Relaxed surfaces of ScSeS (P-1)

Miller indices refer to the conventional cell with roughly a = 3.9 Å, b = 5.2 Å, c = 7.0 Å, alpha = 70.3°, beta = 77.6°, gamma = 87.7°. A slab's termination, or an adsorbate's site, needn't be the most stable one. Unless it was free, the lattice is the bulk crystal's, which may come from another functional.

A (011) slab (6 S, 6 Sc and 6 Se atoms), relaxed in r2SCAN+rVV10:
18
Lattice="3.8635 0 0 -1.3567 6.9816 0 0 0 27.059" pbc="T T F"
S 3.244 2.945 7.435
Se 0.963 6.114 7.697
Sc 1.312 1.689 8.359
Sc -0.621 4.663 9.416
Se 3.204 0.078 9.713
S 1.3 3.249 10.285
S -0.408 5.18 12.117
Se 2.722 1.17 12.582
Sc 1.555 3.725 12.888
Sc -0.485 6.782 14.171
Se -0.296 2.355 14.477
S 1.477 5.326 14.942
S 1.126 0.275 16.774
Se 3.085 3.447 17.346
Sc 1.69 5.843 17.643
Sc 1.114 1.836 18.7
Se 0.107 4.393 19.362
S 3.046 0.58 19.624

A (010) slab (6 S, 6 Sc and 6 Se atoms), relaxed in r2SCAN+rVV10:
18
Lattice="3.8635 0 0 -1.5706 6.7686 0 0 0 27.3043" pbc="T T F"
S -0.28 5.235 7.453
Se 0.864 2.03 7.564
Sc 1.648 6.559 8.248
Sc -0.224 3.637 9.518
Se 1.685 1.523 9.751
S 1.694 5.115 10.267
S -0.283 3.26 12.251
Se 1.148 0.128 12.561
Sc 1.631 4.784 12.888
Sc -0.053 1.814 14.416
Se 0.43 6.471 14.744
S 1.861 3.338 15.053
S -0.116 1.483 17.038
Se -0.107 5.075 17.553
Sc 1.802 2.961 17.786
Sc 3.793 0.039 19.056
Se 0.714 4.568 19.74
S 1.858 1.363 19.851

A (102) slab (10 S, 10 Sc and 10 Se atoms), relaxed in r2SCAN+rVV10:
30
Lattice="5.1437 0 0 2.0268 8.9224 0 0 0 26.7048" pbc="T T F"
S 6.065 8.683 7.338
Se 5.352 3.756 7.611
Se 2.217 2.529 7.822
Sc 6.061 6.318 7.993
Sc 1.303 0.05 8.169
S 3.481 6.415 8.178
Sc 1.072 3.4 10.218
S 6.143 5.988 10.4
Se 5.254 0.787 10.486
Se 2.351 0.007 10.774
Sc 3.553 6.248 10.82
S 3.613 3.748 10.888
S 1.126 3.271 12.882
Sc 1.163 0.801 13.257
Se 2.339 7.066 13.255
Sc 3.693 3.532 13.448
Se 4.545 6.189 13.45
S 3.731 1.062 13.822
S 1.244 0.585 15.817
Se 2.506 4.326 15.931
Sc 3.331 7.007 15.885
Se 4.746 3.546 16.219
S 5.884 7.267 16.305
Sc 3.785 0.933 16.487
Sc 3.554 4.283 18.536
S 3.402 6.84 18.527
Sc 5.966 6.937 18.712
Se 2.639 1.804 18.883
Se 4.649 0.577 19.094
S 5.962 4.573 19.367

A (001) slab (8 S, 8 Sc and 8 Se atoms), relaxed in r2SCAN+rVV10 with the first 8 atoms held:
24
Lattice="5.1437 0 0 -0.3213 7.7204 0 0 0 27.6427" pbc="T T F"
Sc 3.533 1.328 11.934
Sc 3.372 5.188 11.934
Se 4.416 3.222 13.821
Se 4.255 7.082 13.821
Se 2.307 0.076 14.123
Se 2.146 3.936 14.123
Sc 3.19 1.97 16.011
Sc 3.029 5.83 16.011
Se 1.738 3.535 7.243
Se 0.39 1.619 7.696
Se 0.129 5.226 7.742
Sc 0.751 7.248 9.678
Sc 0.851 3.392 9.759
S 3.304 7.171 10.104
S 3.42 3.294 10.336
S 0.954 1.406 11.362
S 0.808 5.398 11.382
S 0.456 5.68 16.39
S 0.618 1.866 16.762
S 3.109 3.874 17.708
S 2.965 7.694 17.698
Sc 0.417 7.417 18.136
Sc 0.532 4.019 18.178
Se 0.468 5.745 19.996

A (021) slab (10 S, 10 Sc and 10 Se atoms), relaxed in r2SCAN+rVV10:
30
Lattice="3.8635 0 0 0.9362 12.7554 0 0 0 27.3904" pbc="T T F"
Se 3.042 9.881 7.228
S 3.17 0.715 8.43
S 3.887 6.344 8.549
Sc 1.967 7.876 8.792
Sc 2.171 11.972 8.793
Se 3.97 9.923 9.436
Se 1.136 3.315 9.918
Sc 3.146 1.523 10.962
Sc 3.912 5.656 11.09
S 1.958 7.314 11.196
S 2.155 12.614 11.185
Se 2.003 3.84 12.083
Se 3.637 9.861 12.614
S 3.409 1.056 13.629
Sc 1.853 8.011 13.679
Sc 2.446 12.155 13.711
S 3.817 6.355 13.762
Se 4.525 10.305 14.777
Se 1.359 3.571 15.308
S 1.404 0.096 16.194
S 2.143 7.552 16.206
Sc 3.314 1.754 16.301
Sc 4.08 5.888 16.429
Se 2.226 4.096 17.472
Se 4.192 10.243 17.954
Sc 2.127 8.195 18.597
Sc 2.332 12.29 18.599
S 3.339 1.067 18.841
S 4.056 6.696 18.96
Se 1.257 10.285 20.162

A (11-1) slab (10 S, 10 Sc and 10 Se atoms), relaxed in r2SCAN+rVV10:
30
Lattice="6.3033 0 0 -1.2836 8.5847 0 0 0 25.9043" pbc="T T F"
Se 2.684 6.976 6.798
S 2.633 2.502 7.952
Sc 3.778 0.347 8.462
S 5.777 1.753 8.595
Se 3.897 6.511 8.782
Sc 4.469 3.79 9.008
Se 0.362 7.879 9.825
Sc 1.395 2.29 10.096
S 0.267 4.58 10.293
Sc 2.206 6.157 11.065
S 3.311 3.819 11.185
Se 3.227 0.41 11.275
Se 5.952 1.482 12.075
Sc 5.468 4.394 12.575
S 4.358 6.67 12.55
Sc 0.02 8.273 13.329
S 1.13 5.997 13.354
Se 0.819 2.6 13.829
Se 3.544 3.672 14.629
S 3.46 0.264 14.719
Sc 3.282 6.51 14.84
S -1.082 8.087 15.611
Sc 5.377 1.792 15.808
Se 5.126 4.788 16.079
Sc 2.302 0.292 16.897
Se 1.591 6.156 17.122
S 0.995 2.33 17.31
Sc 2.994 3.736 17.442
S 4.138 1.58 17.952
Se 2.804 5.691 19.106

A (10-1) slab (10 S, 10 Sc and 10 Se atoms), relaxed in r2SCAN+rVV10:
30
Lattice="5.1437 0 0 2.5088 8.3096 0 0 0 27.4803" pbc="T T F"
S 3.886 7.396 7.226
Se 5.503 4.002 7.394
Sc 6.339 6.719 7.814
Sc 1.388 1.477 7.993
S 3.961 0.946 8.163
Se 2.572 4.299 8.225
Se 5.462 6.521 10.345
S 1.431 1.483 10.452
Sc 4.003 0.921 10.71
Sc 1.521 4.025 10.762
S 4.095 3.429 11.133
Se 2.538 6.753 11.189
Se 3.094 0.682 13.342
S 1.563 3.994 13.327
Sc 4.136 3.422 13.64
Sc 6.794 6.49 13.84
Se 5.327 0.92 14.138
S 4.223 5.918 14.153
Se 3.248 3.16 16.291
S 6.835 6.483 16.347
Sc 4.266 5.888 16.718
Sc 4.418 0.682 16.771
S 1.847 0.12 17.029
Se 5.468 3.392 17.136
S 4.46 0.657 19.317
Se 3.215 5.613 19.255
Sc 1.89 0.126 19.487
Sc 4.591 3.193 19.666
Se 5.427 5.91 20.086
S 1.9 2.517 20.254

A (213) slab (14 S, 14 Sc and 14 Se atoms), relaxed in r2SCAN+rVV10:
42
Lattice="7.418 0 0 2.7942 10.4711 0 0 0 26.7563" pbc="T T F"
Se 1.034 1.03 7.473
S 7.33 8.675 8.138
Sc 6.081 0.099 8.39
S 4.32 1.662 8.611
Se 1.51 4.92 8.794
Sc 5.577 10.183 9.196
Se 0.744 2.605 9.306
Sc 6.937 6.596 9.711
S 5.353 4.653 9.793
S 4.799 7.935 10.267
Sc 3.367 5.73 10.733
Se 6.949 0.342 10.764
Sc 4.999 2.349 10.974
Se 8.905 7.852 11.246
S 3.38 0.207 11.558
S 2.874 3.453 11.905
Se 7.489 6.254 12.365
Sc 1.344 1.384 12.472
Sc 5.631 8.353 12.711
Se 6.853 3.433 12.779
S 4.115 6.207 13.132
S 3.631 9.533 13.625
Se 5.517 1.836 13.977
Sc 2.115 7.388 14.045
Sc 3.608 3.885 14.284
Se 7.675 9.486 14.392
S 2.078 1.816 14.851
S 1.572 5.062 15.198
Se 6.259 7.888 15.511
Sc 7.371 2.92 15.783
Se 5.421 4.927 15.992
Sc 4.38 10.01 16.024
S 2.947 7.805 16.49
S 7.017 0.616 16.963
Sc 8.227 9.144 17.045
Se 4.208 2.664 17.451
Sc 2.169 5.558 17.56
Se 3.442 0.349 17.963
S 8.05 3.607 18.145
Sc 6.289 5.17 18.367
S 7.835 7.065 18.619
Se 3.918 4.239 19.283

A (-211) slab (14 S, 14 Sc and 14 Se atoms), relaxed in r2SCAN+rVV10:
42
Lattice="7.1122 0 0 3.3067 10.6362 0 0 0 27.9176" pbc="T T F"
S 2.403 7.432 7.417
Sc 3.836 8.979 8.474
Se 5.942 5.98 9.038
S 1.024 0.746 9.081
Se 6.293 8.339 9.086
Sc 8.519 6.725 9.507
Sc 2.737 2.307 10.127
S 2.752 4.801 10.416
Se 4.422 0.238 10.63
S 2.904 8.407 10.639
Se 5.324 2.467 10.839
Sc 7.135 0.262 11.389
Sc 5.002 7.046 11.395
S 1.628 2.104 12.254
Se 7.543 6.799 12.303
Se 6.435 4.664 12.396
S 5.189 9.452 12.486
Sc 2.1 4.611 12.925
Sc 3.546 0.735 13.266
S 3.752 6.499 13.566
Se 8.45 9.076 13.923
Se 6.202 0.621 13.995
S 3.788 3.198 14.352
Sc 3.994 8.961 14.652
Sc 5.44 5.085 14.992
S 2.351 0.245 15.432
Se 8.216 5.033 15.522
Se 7.109 2.897 15.614
S 5.912 7.593 15.663
Sc 2.537 2.651 16.522
Sc 7.516 9.434 16.528
Se 9.328 7.23 17.079
S 4.636 1.289 17.278
Se 3.117 9.459 17.287
S 4.788 4.896 17.502
Sc 4.803 7.389 17.791
Sc 6.133 2.972 18.411
Se 1.247 1.358 18.832
S 6.516 8.95 18.837
Se 1.597 3.717 18.879
Sc 3.704 0.718 19.444
S 5.137 2.264 20.5

A (20-1) slab (14 S, 14 Sc and 14 Se atoms), relaxed in r2SCAN+rVV10:
42
Lattice="5.1437 0 0 -0.2868 14.4476 0 0 0 26.0311" pbc="T T F"
Se 1.012 4.402 6.875
S 4.092 1.106 7.493
Sc 1.619 1.875 7.689
S 3.848 7.382 7.991
Sc 1.142 6.669 8.424
Se 2.667 4.16 8.581
Sc 3.866 9.571 9.246
Se 2.782 12.071 9.207
S 1.29 9.034 9.282
Sc 4.087 0.281 9.871
S 1.501 0.943 9.918
Se -0.111 12.217 9.968
Se 0.285 5.897 10.856
S 4.121 2.652 11.046
Sc 1.497 3.313 10.958
Se 2.502 5.892 11.745
Sc 1.329 8.455 11.746
S 3.897 9.052 11.659
Sc 3.98 11.514 12.459
Se 2.862 14.01 12.477
S 1.409 10.83 12.659
S 1.582 2.761 13.372
Sc 4.154 2.077 13.572
Se -0.158 14.029 13.554
Sc 1.662 5.136 14.285
Se 0.489 7.699 14.286
S 4.238 4.539 14.372
S 4.013 10.939 14.985
Sc 1.494 10.278 15.073
Se 2.706 7.694 15.175
Se 3.102 1.374 16.063
S 1.49 12.648 16.113
Sc 4.047 13.31 16.16
S 1.7 4.557 16.749
Se 0.209 1.52 16.824
Sc 4.268 4.02 16.785
Se 0.324 9.431 17.45
Sc 1.848 6.922 17.607
S 4.286 6.209 18.04
Sc 1.372 11.716 18.342
S 4.042 12.485 18.538
Se 1.979 9.189 19.156

A (-111) slab (10 S, 10 Sc and 10 Se atoms), relaxed in r2SCAN+rVV10:
30
Lattice="6.5603 0 0 -1.3929 6.9744 0 0 0 29.2451" pbc="T T F"
S 1.909 6.643 7.514
Sc 1.973 1.11 8.833
Se 3.888 3.256 8.795
Sc 3.127 5.906 9.431
Se 1.657 3.621 9.646
S 6.253 0.717 9.84
S 2.937 0.221 10.903
Sc 3.915 2.524 11.432
Se -0.42 4.44 11.626
Sc 0.623 0.215 12.165
Se 3.904 5.114 12.189
S 1.882 2.311 13.024
S 5.217 1.486 13.356
Sc -0.086 3.549 14.231
Se 1.965 5.639 14.424
Se -0.313 6.26 14.821
Sc 3.131 1.376 15.015
S 4.389 3.439 15.89
S 1.163 2.613 16.221
Sc 2.422 4.709 17.08
Se 4.308 6.785 17.056
Se 3.465 0.485 17.619
Sc 5.69 2.401 17.813
S 0.108 4.704 18.342
S 3.353 4.207 19.405
Se 1.388 1.304 19.6
Sc 5.085 5.993 19.814
Sc 1.072 3.814 20.412
Se 5.717 1.668 20.45
S -0.257 5.257 21.731

A (101) slab (16 S, 16 Sc and 16 Se atoms), relaxed in r2SCAN+rVV10 with the first 20 atoms held:
48
Lattice="7.1464 0 0 -3.1488 9.7937 0 0 0 29.3601" pbc="T T F"
S 4.435 0.087 12.36
S 2.861 4.984 12.36
Sc 4.174 2.696 12.739
Sc 2.6 7.593 12.739
Sc 0.772 4.261 13.568
Sc -0.802 9.157 13.568
S 2.085 1.973 13.948
S 0.511 6.87 13.948
Se 5.333 4.357 14.68
Se 3.758 9.254 14.68
Se 5.52 2.033 15.243
Se 3.945 6.93 15.243
S 1.621 4.417 15.975
S 0.047 9.314 15.975
Sc 2.934 2.129 16.354
Sc 1.36 7.026 16.354
Sc -0.468 3.693 17.183
Sc -2.042 8.59 17.183
S 0.846 1.405 17.563
S -0.729 6.302 17.563
Se 0.305 6.508 6.945
Se 0.42 4.286 7.821
Se -0.806 8.281 8.049
S 5.806 0.659 8.636
S 4.107 5.505 8.654
Sc 3.913 8.073 9.223
Sc 5.439 3.326 9.268
Sc 2.11 4.886 9.904
Sc 0.679 9.742 9.888
S 3.252 2.517 10.229
S 1.751 7.418 10.312
Se -1.999 9.781 10.992
Se -0.599 4.934 11.207
Se -0.42 2.577 11.61
Se -1.989 7.479 11.641
Se 4.133 3.714 18.318
Se 2.532 8.669 18.288
Se 2.758 6.308 18.646
Se 4.041 1.586 19.423
S 0.58 3.908 19.567
S -1.303 8.734 19.725
Sc 1.35 1.427 19.99
Sc 0.137 6.521 20.065
Sc 5.68 3.274 20.744
Sc 3.734 7.59 20.733
S 5.247 5.655 21.359
S -0.359 1.293 21.646
Se 1.574 7.427 21.956
